Relaxed structures: CaWO4

In CaWO4, one O atom in 24 was replaced by N or F. All runs used one cell of 36 atoms, in which the atoms and the lattice relaxed.

N substituting for O in CaWO4 (I41/amd), 1 in 24, spin-polarized, relaxed in HSE06:
36
Lattice="0 7.4061 0.0062 7.4034 0 0 3.7017 3.6946 -10.0344" pbc="T T T"
W 7.403 7.444 -10.002
Ca 3.702 11.094 -10.017
O 5.997 3.657 -9.443
O 8.81 3.657 -9.443
O 5.984 7.44 -8.953
O 8.823 7.44 -8.953
W 7.403 3.71 -8.371
Ca 3.702 7.412 -8.344
O 3.702 5.101 -7.774
O 3.702 9.712 -7.753
O 7.403 5.124 -7.301
O 7.403 9.733 -7.254
W 3.702 3.71 -6.679
Ca 7.403 7.414 -6.655
O 2.304 7.4 -6.122
O 5.099 7.4 -6.122
O 2.302 3.719 -5.595
O 5.101 3.719 -5.595
Ca 7.403 3.689 -5.024
W 3.702 7.411 -5.033
O 7.403 5.994 -4.422
O 7.403 8.784 -4.442
O 3.702 8.821 -3.972
O 3.702 6.025 -3.929
Ca 3.702 3.713 -3.32
W 7.403 7.396 -3.34
O 1.398 3.676 -2.744
O 6.005 3.676 -2.744
O 1.396 7.406 -2.254
O 6.007 7.406 -2.254
W 7.403 3.691 -1.658
Ca 3.702 7.317 -1.705
O 3.702 5.091 -1.139
N 3.702 2.235 -1.031
O 7.403 2.302 -0.56
O 7.403 5.099 -0.586

N substituting for O in CaWO4 (I41/amd), 1 in 24, spin-polarized, relaxed in PBEsol:
36
Lattice="0 7.3602 0.0087 7.3708 0 0 3.6854 3.6683 -9.9203" pbc="T T T"
W 7.371 7.402 -9.888
Ca 3.685 11.019 -9.901
O 5.958 3.637 -9.365
O 8.784 3.637 -9.365
O 5.941 7.391 -8.828
O 8.801 7.391 -8.828
W 7.371 3.691 -8.285
Ca 3.685 7.373 -8.248
O 3.685 5.096 -7.686
O 3.685 9.651 -7.699
O 7.371 5.103 -7.195
O 7.371 9.656 -7.166
W 3.685 3.686 -6.6
Ca 7.371 7.368 -6.582
O 2.281 7.37 -6.068
O 5.09 7.37 -6.068
O 2.278 3.682 -5.509
O 5.092 3.682 -5.509
Ca 7.371 3.66 -4.97
W 3.685 7.366 -4.973
O 7.371 5.935 -4.388
O 7.371 8.738 -4.414
O 3.685 5.958 -3.883
O 3.685 8.765 -3.878
Ca 3.685 3.683 -3.272
W 7.371 7.346 -3.301
O 1.405 3.637 -2.729
O 5.966 3.637 -2.729
O 1.402 7.359 -2.207
O 5.969 7.359 -2.207
Ca 3.685 7.283 -1.689
W 7.371 3.659 -1.635
O 3.685 5.066 -1.168
N 3.685 2.212 -1.004
O 7.371 5.08 -0.563
O 7.371 2.273 -0.519

N substituting for O in CaWO4 (I41/amd), 1 in 24, spin-polarized, relaxed in r2SCAN:
36
Lattice="0 7.3836 0.0076 7.383 0 0 3.6915 3.6815 -9.9785" pbc="T T T"
Ca 3.692 11.059 -9.962
W 7.383 7.424 -9.943
O 5.973 3.639 -9.407
O 8.793 3.639 -9.407
O 5.958 7.423 -8.885
O 8.808 7.423 -8.885
W 7.383 3.697 -8.328
Ca 3.692 7.388 -8.298
O 3.692 5.091 -7.743
O 3.692 9.673 -7.723
O 7.383 5.116 -7.251
O 7.383 9.696 -7.202
W 3.692 3.695 -6.642
Ca 7.383 7.392 -6.621
O 2.29 7.379 -6.098
O 5.093 7.379 -6.098
O 2.289 3.704 -5.55
O 5.094 3.704 -5.55
Ca 7.383 3.678 -4.996
W 3.692 7.387 -5.003
O 7.383 5.968 -4.407
O 7.383 8.766 -4.428
O 3.692 5.991 -3.901
O 3.692 8.795 -3.926
Ca 3.692 3.699 -3.304
W 7.383 7.375 -3.32
O 1.402 3.659 -2.742
O 5.981 3.659 -2.742
O 1.399 7.386 -2.226
O 5.984 7.386 -2.226
Ca 3.692 7.297 -1.694
W 7.383 3.679 -1.649
O 3.692 5.077 -1.154
N 3.692 2.221 -1.016
O 7.383 5.094 -0.575
O 7.383 2.291 -0.539

F substituting for O in CaWO4 (I41/amd), 1 in 24, spin-polarized, relaxed in HSE06:
36
Lattice="0 7.3434 0.0142 7.401 0 0 3.7005 3.6522 -10.0919" pbc="T T T"
Ca 3.701 3.66 -10.07
W 7.401 7.225 -9.945
O 6.015 3.625 -9.509
O 8.787 3.625 -9.509
O 5.988 7.363 -8.919
O 8.814 7.363 -8.919
W 7.401 3.671 -8.402
Ca 3.701 7.347 -8.381
O 3.701 5.051 -7.864
O 3.701 9.616 -7.774
O 7.401 5.091 -7.347
O 7.401 9.656 -7.251
W 3.701 3.692 -6.726
Ca 7.401 7.361 -6.637
O 2.302 7.314 -6.127
O 5.099 7.314 -6.127
O 2.296 3.74 -5.652
O 5.105 3.74 -5.652
Ca 7.401 3.666 -5.03
W 3.701 7.368 -5.042
O 7.401 5.949 -4.415
O 7.401 8.72 -4.427
O 3.701 1.484 -4.081
O 3.701 6.027 -3.872
Ca 3.701 3.72 -3.348
W 7.401 7.338 -3.318
O 1.383 3.659 -2.791
O 6.018 3.659 -2.791
O 1.404 7.342 -2.239
O 5.997 7.342 -2.239
W 7.401 3.679 -1.692
Ca 3.701 7.083 -1.633
F 3.701 2.245 -1.361
O 3.701 4.795 -1.214
O 7.401 2.289 -0.589
O 7.401 5.081 -0.605

F substituting for O in CaWO4 (I41/amd), 1 in 24, spin-polarized, relaxed in PBEsol:
36
Lattice="0 7.2945 0.032 7.3626 0 0 3.6813 3.6031 -9.9767" pbc="T T T"
Ca 3.681 3.609 -9.953
W 7.363 7.09 -9.821
O 5.969 3.574 -9.418
O 8.756 3.574 -9.418
O 5.955 7.271 -8.784
O 8.77 7.271 -8.784
W 7.363 3.653 -8.306
Ca 3.681 7.275 -8.285
O 3.681 5.005 -7.803
O 3.681 9.512 -7.677
O 7.363 5.054 -7.2
O 7.363 9.577 -7.136
W 3.681 3.649 -6.648
Ca 7.363 7.305 -6.548
O 2.278 7.238 -6.07
O 5.085 7.238 -6.07
O 2.273 3.714 -5.563
O 5.089 3.714 -5.563
Ca 7.363 3.652 -4.985
W 3.681 7.305 -4.977
O 7.363 5.902 -4.364
O 7.363 8.683 -4.373
O 3.681 1.494 -4.055
O 3.681 5.975 -3.778
Ca 3.681 3.692 -3.326
W 7.363 7.294 -3.257
O 1.392 3.645 -2.776
O 5.97 3.645 -2.776
O 1.413 7.293 -2.171
O 5.95 7.293 -2.171
W 7.363 3.66 -1.672
Ca 3.681 7.021 -1.575
F 3.681 2.196 -1.38
O 3.681 4.734 -1.183
O 7.363 2.256 -0.572
O 7.363 5.055 -0.558

F substituting for O in CaWO4 (I41/amd), 1 in 24, spin-polarized, relaxed in r2SCAN:
36
Lattice="0 7.3148 0.0237 7.3792 0 0 3.6896 3.6248 -10.0374" pbc="T T T"
Ca 3.69 3.635 -10.014
W 7.379 7.164 -9.885
O 5.989 3.603 -9.467
O 8.77 3.603 -9.467
O 5.967 7.323 -8.851
O 8.791 7.323 -8.851
W 7.379 3.656 -8.355
Ca 3.69 7.305 -8.338
O 3.69 5.025 -7.832
O 3.69 9.557 -7.734
O 7.379 5.065 -7.267
O 7.379 9.603 -7.197
W 3.69 3.664 -6.688
Ca 7.379 7.326 -6.596
O 2.288 7.268 -6.102
O 5.091 7.268 -6.102
O 2.283 3.715 -5.606
O 5.096 3.715 -5.606
Ca 7.379 3.655 -5.01
W 3.69 7.322 -5.01
O 7.379 5.918 -4.386
O 7.379 8.695 -4.41
O 3.69 1.47 -4.05
O 3.69 5.981 -3.832
Ca 3.69 3.692 -3.337
W 7.379 7.315 -3.289
O 1.388 3.641 -2.786
O 5.991 3.641 -2.786
O 1.409 7.323 -2.204
O 5.97 7.323 -2.204
W 7.379 3.667 -1.682
Ca 3.69 7.072 -1.612
F 3.69 2.224 -1.38
O 3.69 4.771 -1.204
O 7.379 2.278 -0.567
O 7.379 5.073 -0.589
